Relaxed surfaces of TaMo3 (P4/nmm)

Miller indices refer to the conventional cell with roughly a = 3.2 Å, c = 12.7 Å. A slab's termination, or an adsorbate's site, needn't be the most stable one. Unless it was free, the lattice is the bulk crystal's, which may come from another functional.

A (110) slab (30 Mo and 10 Ta atoms), relaxed in r2SCAN:
40
Lattice="4.4952 0 0 0 12.7982 0 0 0 23.8905" pbc="T T F"
Mo 0 0.747 7.513
Ta 2.248 2.422 7.476
Mo 0 4.069 7.539
Mo 2.248 8.729 7.539
Ta 0 10.376 7.476
Mo 2.248 12.051 7.513
Mo 2.248 5.585 7.585
Mo 0 7.213 7.585
Mo 2.248 0.767 9.682
Ta 0 2.411 9.683
Mo 2.248 4.049 9.699
Mo 0 5.595 9.706
Mo 2.248 7.203 9.706
Mo 0 8.749 9.699
Ta 2.248 10.387 9.683
Mo 0 12.031 9.682
Mo 0 0.764 11.945
Ta 2.248 2.408 11.945
Mo 0 4.056 11.945
Mo 2.248 5.598 11.945
Mo 0 7.2 11.945
Mo 2.248 8.742 11.945
Ta 0 10.39 11.945
Mo 2.248 12.034 11.945
Mo 2.248 0.767 14.209
Ta 0 2.411 14.208
Mo 2.248 4.049 14.191
Mo 0 5.595 14.185
Mo 2.248 7.203 14.185
Mo 0 8.749 14.191
Ta 2.248 10.387 14.208
Mo 0 12.031 14.209
Mo 2.248 5.585 16.305
Mo 0 7.213 16.305
Mo 0 0.747 16.377
Ta 2.248 2.422 16.414
Mo 0 4.069 16.352
Mo 2.248 8.729 16.352
Ta 0 10.376 16.414
Mo 2.248 12.051 16.377

A (104) slab (30 Mo and 10 Ta atoms), relaxed in r2SCAN:
40
Lattice="3.1786 0 0 0 18.0402 0 0 0 24.013" pbc="T T F"
Mo 2.384 4.515 7.544
Ta 0.795 6.81 7.508
Ta 2.384 13.599 7.535
Mo 2.384 0.041 7.646
Mo 0.795 2.327 7.629
Mo 2.384 9.135 7.591
Mo 0.795 11.305 7.55
Mo 0.795 15.905 7.627
Mo 2.384 2.292 9.729
Ta 0.795 4.583 9.75
Mo 0.795 9.061 9.711
Mo 0.795 0.065 9.767
Mo 2.384 6.865 9.755
Ta 2.384 11.367 9.753
Mo 0.795 13.647 9.773
Mo 2.384 15.835 9.751
Mo 2.384 0.028 11.982
Ta 0.795 2.318 12.01
Mo 2.384 4.616 12.033
Mo 0.795 6.822 11.98
Ta 2.384 9.119 12.003
Mo 0.795 11.41 12.031
Mo 2.384 13.612 12.002
Mo 0.795 15.866 12.011
Mo 2.384 11.373 14.246
Mo 2.384 15.831 14.24
Ta 0.795 0.071 14.26
Mo 2.384 2.377 14.302
Mo 0.795 4.573 14.258
Ta 2.384 6.855 14.263
Mo 0.795 9.146 14.284
Mo 0.795 13.644 14.262
Mo 0.795 2.303 16.422
Mo 2.384 9.111 16.384
Mo 0.795 11.397 16.367
Mo 2.384 13.573 16.386
Mo 2.384 0.133 16.463
Ta 2.384 4.628 16.505
Mo 0.795 6.923 16.469
Ta 0.795 15.879 16.478

A (103) slab (24 Mo and 8 Ta atoms), relaxed in r2SCAN with the first 12 atoms held:
32
Lattice="3.1786 0 0 0 15.9601 0 0 0 24.7359" pbc="T T F"
Mo 0.795 14.947 10.674
Ta 2.384 12.676 10.964
Mo 0.795 10.4 11.25
Mo 2.384 8.226 11.612
Ta 0.795 5.95 11.898
Mo 2.384 3.679 12.188
Mo 0.795 1.502 12.548
Mo 2.384 15.225 12.863
Mo 0.795 13.048 13.223
Ta 2.384 10.777 13.513
Mo 0.795 8.501 13.799
Mo 2.384 6.327 14.161
Mo 0.795 5.063 7.651
Mo 2.384 3.105 7.864
Mo 0.795 0.925 8.239
Ta 2.384 14.577 8.466
Mo 0.795 12.329 8.786
Mo 2.384 10.188 9.137
Ta 0.795 7.909 9.335
Mo 2.384 5.616 9.649
Mo 0.795 3.388 10.056
Mo 2.384 1.157 10.318
Ta 0.795 4.048 14.44
Mo 2.384 1.805 14.709
Mo 0.795 15.567 15.123
Mo 2.384 13.261 15.367
Mo 0.795 11.127 15.686
Ta 2.384 8.856 16.023
Mo 0.795 6.564 16.263
Mo 2.384 4.41 16.619
Ta 0.795 2.14 16.94
Mo 2.384 15.941 17.071

A (111) slab (30 Mo and 10 Ta atoms), relaxed in r2SCAN:
40
Lattice="4.4952 0 0 2.2476 12.994 0 0 0 25.6911" pbc="T T F"
Mo 4.495 7.01 7.717
Mo 2.247 8.434 7.874
Ta 4.495 10.057 8.076
Mo 2.247 11.688 8.365
Mo 2.248 0.16 8.613
Ta 4.496 1.826 8.867
Mo 2.248 3.436 9.17
Mo 4.497 4.95 9.448
Mo 2.248 6.496 9.631
Mo 4.495 8.043 9.955
Ta 2.247 9.647 10.223
Mo 4.495 11.274 10.5
Mo 2.248 12.786 10.748
Ta 2.248 1.411 11.017
Mo 4.496 3.006 11.305
Mo 2.248 4.515 11.584
Mo 4.495 6.1 11.878
Mo 2.248 7.62 12.157
Ta 4.495 9.247 12.456
Mo 2.247 10.878 12.722
Mo 4.495 12.389 12.969
Ta 4.496 1.026 13.235
Mo 2.248 2.653 13.535
Mo 4.495 4.173 13.813
Mo 2.247 5.758 14.107
Mo 4.495 7.267 14.386
Ta 2.247 8.862 14.674
Mo 4.495 10.48 14.944
Mo 2.248 11.992 15.191
Ta 2.248 0.625 15.468
Mo 4.496 2.23 15.736
Mo 2.247 3.776 16.06
Mo 4.494 5.323 16.243
Mo 2.247 6.837 16.521
Ta 4.494 8.447 16.824
Mo 2.247 10.113 17.078
Mo 4.496 11.578 17.326
Ta 4.495 0.215 17.615
Mo 2.248 1.838 17.817
Mo 4.496 3.263 17.974

A (118) slab (48 Mo and 16 Ta atoms), relaxed in r2SCAN:
64
Lattice="4.4952 0 0 0 22.0705 0 0 0 24.131" pbc="T T F"
Mo 0 2.276 7.62
Ta 0 5.014 7.618
Mo 0 10.601 7.628
Mo 0 7.856 7.716
Ta 0 13.325 7.654
Mo 0 21.593 7.744
Mo 0 16.143 7.752
Mo 0 18.84 7.76
Mo 2.248 0.448 8.783
Ta 2.248 3.265 8.758
Mo 2.248 6.068 8.82
Mo 2.248 8.766 8.774
Ta 2.248 11.577 8.774
Mo 2.248 17.047 8.841
Mo 2.248 19.793 8.839
Mo 2.248 14.37 8.86
Ta 0 1.479 10.098
Mo 0 4.257 10.122
Mo 0 6.975 10.065
Ta 0 9.78 10.092
Mo 0 12.563 10.139
Mo 0 15.27 10.109
Mo 0 18.036 10.129
Mo 0 20.765 10.101
Mo 2.248 2.412 11.43
Mo 2.248 5.12 11.362
Ta 2.248 7.923 11.39
Mo 2.248 10.718 11.428
Mo 2.248 13.422 11.389
Mo 2.248 16.183 11.412
Mo 2.248 18.895 11.381
Ta 2.248 21.688 11.403
Mo 0 3.275 12.701
Ta 0 6.07 12.728
Mo 0 11.574 12.719
Mo 0 14.335 12.742
Mo 0 17.04 12.703
Ta 0 19.834 12.741
Mo 0 0.567 12.769
Mo 0 8.863 12.75
Mo 2.248 1.43 14.009
Ta 2.248 4.208 14.033
Mo 2.248 6.992 14.03
Mo 2.248 9.721 14.002
Mo 2.248 12.488 14.022
Mo 2.248 15.194 13.991
Ta 2.248 17.977 14.039
Mo 2.248 20.782 14.066
Mo 0 5.239 15.348
Mo 0 7.965 15.292
Mo 0 10.71 15.29
Mo 0 13.388 15.271
Mo 0 21.689 15.311
Ta 0 2.422 15.373
Ta 0 16.181 15.357
Mo 0 18.991 15.357
Mo 2.248 6.164 16.387
Mo 2.248 8.917 16.371
Mo 2.248 11.614 16.379
Mo 2.248 19.901 16.415
Ta 2.248 0.673 16.513
Mo 2.248 3.411 16.511
Ta 2.248 14.433 16.477
Mo 2.248 17.156 16.503

A (214) slab (48 Mo and 16 Ta atoms), relaxed in r2SCAN:
64
Lattice="7.1076 0 0 2.843 14.0044 0 0 0 24.0471" pbc="T T F"
Ta 0.303 0.172 7.629
Mo 2.468 2.041 7.627
Ta 6.687 5.473 7.624
Mo 1.743 7.34 7.626
Mo 4.562 3.636 7.652
Mo 3.829 8.976 7.698
Mo 6.006 10.719 7.728
Mo 8.149 12.357 7.689
Ta 4.62 0.795 8.747
Ta 3.901 6.085 8.739
Mo 6.734 2.605 8.759
Mo 1.77 4.285 8.775
Mo 6.015 7.865 8.767
Mo 8.154 9.54 8.796
Mo 3.165 11.317 8.802
Mo 5.318 13.011 8.792
Ta 1.804 1.414 10.057
Mo 3.927 3.203 10.053
Mo 6.054 4.899 10.073
Ta 8.19 6.687 10.064
Mo 3.216 8.471 10.073
Mo 5.364 10.18 10.086
Mo 7.494 11.944 10.084
Mo 9.62 13.639 10.081
Mo 1.071 3.779 11.346
Mo 4.626 12.505 11.345
Mo 3.922 0.187 11.362
Ta 6.048 1.982 11.355
Mo 3.205 5.463 11.374
Ta 5.333 7.261 11.361
Mo 7.463 9.047 11.352
Mo 2.491 10.746 11.359
Mo 1.066 0.764 12.696
Ta 3.196 2.551 12.686
Mo 5.324 4.349 12.674
Mo 7.458 6.033 12.701
Ta 2.481 7.83 12.692
Mo 4.608 9.625 12.685
Mo 6.746 11.311 12.702
Mo 8.881 13.07 12.689
Mo 5.313 1.341 13.974
Ta 7.447 3.125 13.983
Mo 2.475 4.913 13.974
Mo 4.602 6.609 13.995
Ta 6.726 8.397 13.99
Mo 8.86 10.177 13.966
Mo 3.878 11.873 13.963
Mo 6.008 13.636 13.961
Mo 8.207 12.499 15.245
Mo 0.375 0.271 15.251
Mo 2.514 1.946 15.28
Ta 4.628 3.726 15.309
Mo 6.759 5.527 15.272
Mo 1.795 7.207 15.289
Ta 3.909 9.016 15.3
Mo 6.054 10.805 15.256
Mo 4.7 0.836 16.349
Mo 5.366 13.097 16.319
Mo 6.786 2.472 16.421
Ta 1.842 4.339 16.424
Mo 3.968 6.176 16.396
Mo 6.061 7.771 16.42
Ta 8.226 9.64 16.418
Mo 3.223 11.459 16.358

A (112) slab (30 Mo and 10 Ta atoms), relaxed in r2SCAN with the first 14 atoms held:
40
Lattice="4.4952 0 0 0 13.5647 0 0 0 25.4902" pbc="T T F"
Ta 2.248 7.187 11.143
Mo 0 0.484 11.171
Mo 2.248 1.929 11.678
Mo 0 8.748 11.691
Mo 0 3.443 12.21
Mo 2.248 10.188 12.197
Mo 2.248 4.887 12.718
Ta 0 11.749 12.745
Ta 0 6.442 13.264
Mo 2.248 13.304 13.292
Mo 0 1.184 13.799
Mo 2.248 8.003 13.812
Mo 2.248 2.698 14.331
Mo 0 9.444 14.318
Mo 0 10.375 7.679
Mo 2.248 11.697 8.111
Mo 0 4.979 8.242
Mo 2.248 6.363 8.611
Ta 0 13.294 8.603
Mo 2.248 1.27 9.138
Ta 0 7.96 9.051
Mo 2.248 9.504 9.537
Mo 0 2.706 9.635
Mo 2.248 4.199 10.056
Mo 0 10.962 10.083
Mo 0 5.662 10.609
Ta 2.248 12.507 10.625
Mo 0 4.161 14.841
Ta 2.248 10.984 14.866
Mo 0 12.517 15.39
Ta 2.248 5.704 15.485
Mo 2.248 0.403 15.942
Mo 0 7.253 15.899
Mo 0 1.912 16.36
Mo 2.248 8.671 16.371
Mo 2.248 3.317 16.832
Ta 0 10.21 16.906
Ta 0 4.872 17.27
Mo 2.248 11.806 17.38
Mo 0 13.18 17.765

A (113) slab (36 Mo and 12 Ta atoms), relaxed in r2SCAN:
48
Lattice="4.4952 0 0 2.2476 14.4658 0 0 0 26.5659" pbc="T T F"
Ta 4.495 0.614 7.698
Mo 4.495 5.839 7.971
Mo 4.495 11.247 8.151
Mo 2.248 2.08 8.338
Mo 2.248 7.154 8.534
Mo 2.248 12.517 8.753
Mo 4.495 3.391 9.03
Ta 4.495 8.678 9.183
Ta 4.495 13.994 9.337
Mo 2.248 4.826 9.672
Mo 2.248 10.123 9.873
Mo 4.495 0.978 10.205
Mo 4.495 6.181 10.418
Mo 4.495 11.472 10.619
Mo 2.248 2.32 10.908
Ta 2.248 7.613 11.162
Ta 2.248 12.926 11.404
Mo 4.495 3.755 11.689
Mo 4.495 9.077 11.908
Mo 4.495 14.386 12.174
Mo 2.248 5.109 12.388
Mo 2.248 10.425 12.63
Mo 4.495 1.274 12.909
Ta 4.495 6.568 13.169
Ta 4.495 11.887 13.397
Mo 2.248 2.715 13.657
Mo 2.248 8.03 13.936
Mo 2.248 13.346 14.178
Mo 4.495 4.069 14.392
Mo 4.495 9.378 14.657
Mo 2.248 0.234 14.877
Ta 2.248 5.529 15.162
Ta 2.248 10.841 15.404
Mo 4.495 1.669 15.658
Mo 4.495 6.983 15.947
Mo 4.495 12.274 16.148
Mo 2.248 3.011 16.361
Mo 2.248 8.332 16.692
Mo 2.248 13.629 16.894
Ta 4.495 4.461 17.229
Ta 4.495 9.777 17.383
Mo 2.248 0.598 17.536
Mo 2.248 5.938 17.813
Mo 2.248 11.3 18.031
Mo 4.495 1.909 18.228
Mo 4.495 7.208 18.415
Mo 4.495 12.616 18.595
Ta 2.248 3.375 18.867
